Relaxed structures: P63mc ZnO(10-10) on P42/nmc HfO2(001)

3 cells of ZnO(10-10) on 4 of HfO2(001), with [0001] along [110]; the film is strained by +4.0% and −3.1% in the plane and −0.9% along its normal. The learned potential PET-MAD placed the film on the substrate, for up to three pairs of terminations. DFT then relaxed up to 6 Å on each side of the interface, with the rest of the substrate held and the rest of the film rigid, and the same atoms of each slab alone.

The interface (28 Hf, 104 O and 48 Zn atoms), relaxed in r2SCAN+rVV10:
180
Lattice="3.5642 3.5642 0 -7.1284 7.1284 0 0 0 53.76" pbc="T T F"
O -1.809 3.572 7.111
O 1.755 3.572 7.111
O -5.373 7.136 7.111
O -1.809 7.136 7.111
Hf 1.76 1.789 8.055
Hf -1.805 5.354 8.055
Hf 1.76 5.354 8.055
Hf -1.805 8.918 8.055
O -0.022 1.791 8.989
O -3.586 5.355 8.989
O -0.022 5.355 8.989
O -3.586 8.92 8.989
O -1.803 3.571 9.72
O 1.761 3.571 9.72
O -5.367 7.135 9.72
O -1.803 7.135 9.72
Hf -0.024 3.565 10.694
Hf 3.54 3.565 10.694
Hf -3.588 7.129 10.694
Hf -0.024 7.129 10.694
O -0.004 1.783 11.692
O -3.569 5.347 11.692
O -0.004 5.347 11.692
O -3.569 8.911 11.692
O -1.78 3.564 12.29
O 1.784 3.565 12.29
O -5.345 7.129 12.29
O -1.78 7.129 12.29
Hf -1.782 1.782 13.303
Hf 1.782 1.782 13.303
Hf -5.346 5.346 13.303
Hf -1.782 5.346 13.303
O 0 1.782 14.342
O -3.564 5.346 14.342
O 0 5.346 14.342
O -3.564 8.911 14.342
O -1.782 3.564 14.841
O 1.782 3.564 14.841
O -5.346 7.128 14.841
O -1.782 7.128 14.841
Hf 0 0 15.88
Hf -3.564 3.564 15.88
Hf 0 3.564 15.88
Hf -3.564 7.128 15.88
O 0 1.782 16.918
O -3.564 5.346 16.918
O 0 5.346 16.918
O -3.564 8.911 16.918
O -1.782 3.564 17.418
O 1.782 3.564 17.418
O -5.346 7.128 17.418
O -1.782 7.128 17.418
Hf -1.782 1.782 18.456
Hf 1.782 1.782 18.456
Hf -5.346 5.346 18.456
Hf -1.782 5.346 18.456
O -0.017 1.749 19.438
O -3.583 5.331 19.445
O 0.02 5.748 19.376
O -3.545 9.366 19.357
O -1.95 7.251 20.141
O 1.632 3.714 20.182
O -1.626 3.885 20.196
O -5.187 7.417 20.177
Hf 0.013 0.144 20.91
Hf -3.574 3.697 20.861
Hf 0.012 3.748 21.416
Hf -3.571 7.174 21.402
O -3.934 5.277 22.042
O 0.392 5.666 21.999
O -3.32 9.126 21.977
O -0.259 1.828 22.062
O -5.112 7.401 23.045
O 1.461 3.559 23.108
O -1.425 4.009 23.201
O -2.159 6.958 23.152
Hf -1.778 2.014 23.6
Hf -1.852 8.962 23.56
Hf 1.708 1.905 24.179
Hf -1.859 5.473 24.563
O 0.207 6 24.718
O -3.449 9.298 24.697
O -0.221 1.487 24.776
O -3.913 5.145 24.848
O 1.764 2.166 26.313
Zn 3.28 3.572 26.258
O -0.968 4.415 26.314
O -2.639 6.843 26.349
Zn -1.391 8.333 26.524
Zn 0.623 5.799 26.613
Zn 0.076 2.874 27.117
Zn -4.331 7.722 27.102
O -5.818 6.392 27.237
O -1.301 1.445 27.287
O -3.556 3.847 27.524
Zn -2.228 5.294 27.536
O 0.536 3.257 29.069
O -4.128 8.1 29.071
Zn -2.738 9.523 29.104
Zn 1.967 4.638 29.17
O -1.799 5.673 29.364
Zn -0.411 7.069 29.377
Zn 1.406 1.739 30.007
O -0.001 0.337 30.056
O -2.362 2.649 30.082
Zn -0.958 4.033 30.078
O -4.791 5.141 30.076
Zn -3.413 6.558 30.073
Zn 3.163 3.504 31.947
Zn 0.787 5.88 31.947
Zn -1.589 8.257 31.947
O 1.763 2.107 31.962
O -0.613 4.484 31.962
O -2.99 6.86 31.962
O -1.206 1.513 32.826
Zn 0.193 2.911 32.84
O -3.582 3.889 32.826
Zn -2.183 5.287 32.84
O -5.958 6.265 32.826
Zn -4.559 7.663 32.84
O 0.575 3.296 34.736
Zn 1.975 4.692 34.722
O -1.801 5.672 34.736
Zn -0.401 7.069 34.722
O -4.178 8.048 34.736
Zn -2.777 9.445 34.722
O -0.018 0.325 35.601
Zn 1.381 1.723 35.614
O -2.394 2.701 35.601
Zn -0.995 4.099 35.614
O -4.77 5.077 35.601
Zn -3.371 6.475 35.614
O 1.763 2.107 37.511
Zn 3.163 3.504 37.496
O -0.613 4.484 37.511
Zn 0.787 5.88 37.496
O -2.99 6.86 37.511
Zn -1.589 8.257 37.496
O -1.206 1.513 38.375
Zn 0.193 2.911 38.389
O -3.582 3.889 38.375
Zn -2.183 5.287 38.389
O -5.958 6.265 38.375
Zn -4.559 7.663 38.389
O 0.575 3.296 40.285
Zn 1.975 4.692 40.271
O -1.801 5.672 40.285
Zn -0.401 7.069 40.271
O -4.178 8.048 40.285
Zn -2.777 9.445 40.271
O -0.018 0.325 41.15
O -2.394 2.701 41.15
O -4.77 5.077 41.15
Zn 1.381 1.723 41.163
Zn -0.995 4.099 41.163
Zn -3.371 6.475 41.163
O 1.773 2.118 43.05
O -0.603 4.494 43.05
O -2.979 6.87 43.05
Zn 3.177 3.521 43.062
Zn 0.801 5.897 43.062
Zn -1.575 8.273 43.062
O -1.203 1.517 43.92
Zn 0.188 2.908 43.872
O -3.579 3.893 43.92
Zn -2.188 5.284 43.872
O -5.956 6.269 43.92
Zn -4.564 7.66 43.872
O 0.586 3.307 45.803
O -1.791 5.683 45.803
O -4.167 8.059 45.803
Zn 1.978 4.703 45.899
Zn -0.398 7.08 45.899
Zn -2.774 9.456 45.899
Zn 1.274 1.618 46.369
Zn -1.102 3.994 46.369
Zn -3.478 6.37 46.369
O -0.027 0.323 46.643
O -2.403 2.699 46.643
O -4.779 5.075 46.643

The strained slab of P63mc ZnO(10-10) alone (48 O and 48 Zn atoms), relaxed in r2SCAN+rVV10:
96
Lattice="3.5642 3.5642 0 -7.1284 7.1284 0 0 0 33.6" pbc="T T F"
O 1.754 2.108 6.714
O -0.622 4.483 6.713
O -2.998 6.859 6.713
Zn 3.055 3.402 6.988
Zn 0.679 5.779 6.988
Zn -1.698 8.154 6.989
Zn 0.194 2.924 7.458
Zn -2.182 5.3 7.457
Zn -4.558 7.676 7.457
O -1.198 1.527 7.554
O -3.575 3.902 7.554
O -5.951 6.28 7.555
O 0.576 3.301 9.435
O -1.8 5.677 9.435
O -4.176 8.054 9.434
Zn 1.967 4.692 9.484
Zn -0.41 7.068 9.484
Zn -2.786 9.445 9.484
O -0.012 0.338 10.306
Zn 1.392 1.741 10.294
O -2.389 2.713 10.306
Zn -0.985 4.117 10.294
O -4.765 5.09 10.306
Zn -3.361 6.493 10.294
O 1.761 2.111 12.206
Zn 3.161 3.507 12.192
O -0.616 4.487 12.206
Zn 0.785 5.883 12.192
O -2.992 6.863 12.206
Zn -1.591 8.26 12.192
O -1.208 1.516 13.071
Zn 0.191 2.914 13.085
O -3.585 3.892 13.071
Zn -2.185 5.29 13.085
O -5.961 6.268 13.071
Zn -4.561 7.666 13.085
O 0.573 3.299 14.981
Zn 1.973 4.695 14.966
O -1.804 5.675 14.981
Zn -0.403 7.072 14.966
O -4.18 8.051 14.981
Zn -2.779 9.448 14.966
O -0.02 0.328 15.845
O -2.396 2.704 15.845
O -4.773 5.08 15.845
Zn 1.379 1.726 15.859
Zn -0.997 4.102 15.859
Zn -3.373 6.478 15.859
Zn 3.161 3.507 17.741
Zn 0.785 5.883 17.741
Zn -1.591 8.26 17.741
O 1.761 2.111 17.755
O -0.616 4.487 17.755
O -2.992 6.863 17.755
O -1.208 1.516 18.62
Zn 0.191 2.914 18.634
O -3.585 3.892 18.62
Zn -2.185 5.29 18.634
O -5.961 6.268 18.62
Zn -4.561 7.666 18.634
O 0.573 3.299 20.53
Zn 1.973 4.695 20.515
O -1.804 5.675 20.53
Zn -0.403 7.072 20.515
O -4.18 8.051 20.53
Zn -2.779 9.448 20.515
O -0.02 0.328 21.394
Zn 1.379 1.726 21.408
O -2.396 2.704 21.394
Zn -0.997 4.102 21.408
O -4.773 5.08 21.394
Zn -3.373 6.478 21.408
O 1.771 2.121 23.295
Zn 3.175 3.524 23.307
O -0.605 4.497 23.295
Zn 0.799 5.9 23.307
O -2.981 6.873 23.295
Zn -1.578 8.276 23.307
Zn 0.186 2.911 24.117
Zn -2.191 5.287 24.117
Zn -4.567 7.663 24.117
O -1.206 1.52 24.165
O -3.582 3.896 24.165
O -5.958 6.272 24.165
O 0.583 3.31 26.047
O -1.793 5.686 26.047
O -4.169 8.062 26.047
Zn 1.976 4.706 26.143
Zn -0.4 7.083 26.143
Zn -2.776 9.459 26.143
Zn 1.272 1.621 26.613
Zn -1.104 3.997 26.613
Zn -3.48 6.373 26.613
O -0.029 0.326 26.887
O -2.405 2.702 26.887
O -4.782 5.078 26.887
